Relaxed crystal structures

Ag2HgSnSe2S2 (Pc), relaxed in r2SCAN+rVV10:
{"group": "Pn", "cell": {"a": 8.201, "b": 7.325, "c": 6.903, "beta": 89.85}, "sites": [["Ag", "2a", 0.25, 0.346, 0], ["Ag", "2a", 0.7727, 0.318, 0.0326], ["Hg", "2a", -0.0018, 0.8592, -0.0011], ["Sn", "2a", 0.001, 0.1684, 0.505], ["Se", "2a", 0.2483, 0.3468, 0.3821], ["S", "2a", 0.7594, 0.3254, 0.3919], ["Se", "2a", 0.0092, 0.8416, 0.384], ["S", "2a", 0.0107, 0.1776, 0.8563]]}

Ag2HgSnSe2S2 (C2), relaxed in r2SCAN+rVV10:
{"group": "I2", "cell": {"a": 5.837, "b": 11.629, "c": 6.108, "beta": 90.66}, "sites": [["Ag", "2a", 0, 0, 0], ["Ag", "2b", 0, 0.7061, 0.5], ["Hg", "2b", 0, 0.2432, 0.5], ["Sn", "2a", 0, 0.4853, 0], ["S", "4c", 0.2567, 0.1061, 0.2712], ["Se", "4c", 0.7636, 0.8623, 0.2661]]}

Y2SeS2 (Immm), relaxed in r2SCAN+rVV10:
{"group": "Immm", "cell": {"a": 4.02, "b": 5.372, "c": 12.634}, "sites": [["Y", "4i", 0, 0, 0.1609], ["Se", "2b", 0, 0.5, 0.5], ["S", "4j", 0.5, 0, 0.3061]]}

Y2SeS2 (Pnma), relaxed in r2SCAN+rVV10:
{"group": "Pnma", "cell": {"a": 10.723, "b": 3.932, "c": 10.648}, "sites": [["Y", "4c", 0.9907, 0.25, 0.3168], ["Y", "4c", 0.3013, 0.25, 0.5086], ["Se", "4c", 0.0478, 0.25, 0.8728], ["S", "4c", 0.8826, 0.25, 0.5555], ["S", "4c", 0.2278, 0.25, 0.1944]]}

Ag2ZnSnSe2S2 (C2), relaxed in r2SCAN+rVV10:
{"group": "I2", "cell": {"a": 5.795, "b": 11.085, "c": 6.021, "beta": 90.24}, "sites": [["Ag", "2a", 0, 0, 0], ["Ag", "2b", 0, 0.7093, 0.5], ["Zn", "2b", 0, 0.2267, 0.5], ["Sn", "2a", 0, 0.4788, 0], ["S", "4c", 0.2461, 0.1091, 0.284], ["Se", "4c", 0.7421, 0.8505, 0.2418]]}
